Relaxed surfaces of CaSiO3 (C2/c)

Miller indices refer to the conventional cell with roughly a = 10.3 Å, b = 9.6 Å, c = 5.4 Å, beta = 105.3°. A slab's termination, or an adsorbate's site, needn't be the most stable one. Unless it was free, the lattice is the bulk crystal's, which may come from another functional.

A (11-1) slab (12 Ca, 36 O and 12 Si atoms), relaxed in r2SCAN:
60
Lattice="6.9557 0 0 -0.5235 7.9634 0 0 0 28.0657" pbc="T T F"
O -0.22 6.596 7.642
Ca 1.686 5.287 7.999
Ca 1.013 0.692 8.122
O 2.177 3.112 8.153
O 2.44 7.477 8.394
O 6.433 4.277 8.737
O 5.507 0.608 8.809
Si 6.044 5.812 8.856
O 4.45 6.034 9.241
Si 3.793 7.604 9.248
Si 2.258 2.941 9.747
Ca 5.852 2.458 9.994
O 1.198 1.772 10.13
O -0.05 6.37 10.258
O 3.704 2.833 10.406
O 1.77 4.468 10.457
O 3.334 7.789 10.864
Si 0.479 5.155 11.241
Ca 3.966 4.791 11.504
O 6.272 4.141 11.611
Ca 1.368 0.369 11.875
O 6.041 0.988 11.962
Si 4.784 0.029 12.249
O 1.106 5.952 12.561
O 4.657 6.535 12.754
O 1.668 2.257 13.169
O 3.743 0.736 13.352
Ca 6.419 2.715 13.408
O 4.122 3.421 13.446
Si 3.121 2.222 13.808
Si 1 5.835 14.258
O 0 4.636 14.619
Ca 4.658 5.341 14.658
O 0.378 7.32 14.714
O 2.453 5.8 14.897
O 6.42 1.521 15.312
O 3.015 2.104 15.505
Si 6.816 0.064 15.817
O 5.035 7.068 16.104
Ca 2.753 7.687 16.191
O 4.805 3.916 16.455
Ca 0.155 3.266 16.562
Si 3.642 2.902 16.824
O 0.787 0.268 17.201
O 2.352 3.589 17.609
O 0.417 5.223 17.659
O 4.171 1.687 17.808
O 2.923 6.285 17.935
Ca 5.225 5.599 18.071
Si 1.863 5.116 18.319
Si 0.328 0.452 18.817
O 6.627 2.023 18.825
Si 5.033 2.245 19.209
O 4.643 3.78 19.329
O 5.569 7.449 19.257
O 1.681 0.579 19.671
O 1.944 4.944 19.913
Ca 3.108 7.365 19.944
Ca 2.436 2.769 20.067
O 4.341 1.461 20.423

A (11-1) slab (12 Ca, 36 O and 12 Si atoms), relaxed in r2SCAN with the first 20 atoms held:
60
Lattice="6.9557 0 0 -0.5235 7.9634 0 0 0 28.0875" pbc="T T F"
Si 2.007 3.058 12.021
O 0.942 1.939 12.443
O 1.458 4.613 12.425
Ca 5.611 2.528 12.477
O 3.434 2.98 12.708
O -0.063 6.765 12.876
O 3.302 7.584 13.231
Si 0.356 5.353 13.463
O 6.124 4.332 13.8
Ca 3.776 4.971 13.792
Ca 1.29 0.4 14.296
O 5.898 1.039 14.287
Si 4.71 0.018 14.625
O 1.24 5.75 14.856
O 4.605 6.57 15.212
O 1.632 2.391 15.38
Ca 6.411 2.843 15.611
O 4.124 3.432 15.644
O 3.608 0.758 15.662
Si 3.059 2.313 16.067
Ca 6.314 7.309 7.947
O 1.664 7.111 8.038
O 0.963 3.671 8.089
O 4.799 0.129 8.301
O 2.884 1.701 8.512
Si 3.265 0.103 8.714
Si 1.471 2.45 8.948
Ca 5.202 2.461 8.986
O 4.173 4.903 8.974
O 0.349 1.3 9.108
Ca 1.86 5.268 9.388
O 6.448 6.179 9.813
Si 5.19 5.199 10.185
O 2.019 3.108 10.383
O 2.517 7.659 10.437
O 5.764 3.786 10.686
Ca 0.553 0.065 11.07
O 5.317 0.688 11.206
O 4.292 5.97 11.434
Si 3.754 7.52 11.584
Si 0.789 5.814 16.504
O 0.25 7.365 16.654
O -0.251 4.683 16.882
Ca 4.513 5.306 17.017
O 6.257 1.585 17.402
O 3.047 2.263 17.704
O 2.026 5.675 17.65
Si 6.832 0.172 17.903
O 5.05 7.156 18.275
Ca 3.206 0.103 18.699
O 4.717 4.071 18.979
O 0.893 0.468 19.114
Ca -0.136 2.91 19.102
Si 3.596 2.921 19.14
Si 1.802 5.268 19.374
O 2.182 3.67 19.575
O 0.267 5.242 19.787
O 4.103 1.7 19.998
O 2.879 6.224 20.05
Ca 5.185 6.026 20.141

A (110) slab (8 Ca, 24 O and 8 Si atoms), relaxed in r2SCAN:
40
Lattice="5.3341 0 0 1.2321 6.8457 0 0 0 28.351" pbc="T T F"
O 0.719 1.264 7.532
Ca 1.341 6.089 8.021
O 5.848 3.943 8.256
Si 0.767 2.395 8.615
O 4.766 6.746 8.953
O 2.196 2.283 9.534
O 4.866 2.126 9.808
Ca 4.26 4.645 9.777
Si 3.446 1.203 9.883
O 2.173 5.65 10.068
O 3.184 0.849 11.424
Si 1.885 5.361 11.605
O 5.761 4.513 11.746
Ca 1.278 1.961 11.977
O 3.125 4.284 12.014
O 1.835 6.598 12.617
Si 4.549 4.184 12.913
O 4.837 2.681 13.301
Ca 3.988 0.63 13.491
O 4.521 5.294 14.058
O 2.045 1.551 14.293
Ca 2.578 6.216 14.86
O 1.729 4.165 15.05
Si 2.017 2.662 15.438
O 4.731 0.247 15.734
O 3.441 2.562 16.337
Ca 5.288 4.885 16.374
O 0.805 2.333 16.605
Si 4.681 1.485 16.746
O 3.382 5.997 16.927
O 4.393 1.196 18.283
O 1.701 4.72 18.543
Si 3.12 5.643 18.468
Ca 2.306 2.201 18.574
O 4.37 4.563 18.817
O 1.8 0.1 19.398
Si 5.799 4.451 19.736
O 0.718 2.903 20.095
Ca 5.225 0.757 20.33
O 5.847 5.582 20.819

A (010) slab (24 Ca, 72 O and 24 Si atoms), relaxed in r2SCAN:
120
Lattice="10.1304 0 0 -2.5949 10.3477 0 0 0 28.9663" pbc="T T F"
O 2.7 3.777 7.443
O 5.409 4.082 7.373
Ca 4.219 2.086 7.711
Ca 3.85 5.785 7.712
O 4.432 7.922 7.737
O 1.036 10.303 7.688
O 0.415 3.133 8.741
Si 6.219 4.147 8.738
O 7.689 4.733 8.717
Ca -0.086 0.901 8.794
Si 1.881 3.729 8.809
Ca 8.174 6.978 8.797
O -1.007 9.026 8.915
Si 0.557 9.418 8.913
Si 4.916 8.802 8.963
O 6.474 9.205 8.957
O 1.417 8.009 9.279
O 4.034 10.203 9.347
O 6.033 2.589 9.404
O 2.01 5.316 9.393
O 5.283 5.225 9.683
O 2.827 2.661 9.763
Si 6.826 1.292 10.203
O 8.384 1.715 10.217
Si 1.236 6.607 10.197
O 3.428 0.04 10.281
Ca 9.128 3.967 10.27
O -0.33 6.207 10.286
O 4.658 7.819 10.328
O 0.982 0.954 10.8
Si 2.542 1.343 10.831
Si 5.542 6.497 10.804
O 7.108 6.882 10.818
Ca 7.834 9.117 10.983
Ca 2.713 9.137 11.409
O 6.099 1.044 11.603
O 1.982 6.924 11.569
Ca 4.247 3.786 11.689
O 0.535 3.618 11.973
O 4.97 5.887 12.142
O 3.177 1.826 12.194
O 7.887 3.959 12.314
Ca 9.353 1.748 12.428
O 6.309 9.897 12.356
O -0.836 8.455 12.463
Ca -1.433 6.263 12.571
Si 1.211 3.952 13.365
O 2.755 4.369 13.408
Ca 3.29 6.59 13.402
O 4.108 8.781 13.449
Ca 4.818 1.183 13.572
O 5.523 3.37 13.593
Si 5.656 9.179 13.609
O 1.433 9.368 13.596
Si 7.062 3.8 13.686
Si -0.113 8.98 13.783
O 0.366 5.25 14.03
O 6.536 7.851 14.071
O 0.914 2.606 14.374
O 7.223 5.295 14.431
O 7.908 2.579 14.53
O -0.997 10.238 14.474
O -0.31 7.683 14.834
O 5.861 10.283 14.875
Si 6.34 6.553 15.121
Si 1.76 1.385 15.219
O 3.299 1.816 15.311
Ca 4.004 4.002 15.332
O 4.793 6.165 15.308
Si 0.57 6.354 15.295
O 6.067 0.816 15.496
Si 7.61 1.233 15.539
O 2.119 6.752 15.455
Ca 2.936 8.943 15.503
Ca 7.659 9.27 16.333
O 7.062 7.078 16.441
Ca -0.531 3.437 16.476
O -0.083 5.636 16.549
O 0.935 1.226 16.59
O 5.645 3.36 16.71
O 1.257 9.646 16.763
O 8.287 1.567 16.932
Ca 4.575 1.399 17.216
O 2.723 4.141 17.301
O 4.245 8.609 17.335
Ca 3.513 6.396 17.496
Ca -1.607 6.416 17.922
Si 6.279 3.842 18.074
O 7.839 4.231 18.105
O -0.881 8.651 18.087
Si 0.685 9.036 18.101
Ca -0.306 1.219 18.635
O 5.393 5.145 18.624
O 1.569 7.714 18.577
O 6.556 9.326 18.618
O 0.438 3.47 18.687
Si 1.995 3.893 18.701
Si 4.991 8.926 18.707
O 5.994 2.524 19.141
O 0.944 10.308 19.221
O 2.788 2.596 19.5
O 4.217 10.217 19.511
O 2.192 5.33 19.558
O 4.81 7.524 19.625
O -0.248 6.328 19.948
Si 1.311 6.731 19.942
Si 5.67 6.115 19.992
O 7.233 6.508 19.989
Si 6.941 1.457 20.095
Ca 8.907 4.284 20.11
Ca -1.948 8.555 20.107
O 1.132 0.452 20.188
Si 2.603 1.038 20.167
O 8.407 2.053 20.164
Ca 4.603 3.1 21.194
O 5.19 5.23 21.217
O 1.795 7.611 21.167
Ca 2.377 9.748 21.193
O 3.412 1.103 21.531
O 6.122 1.408 21.462
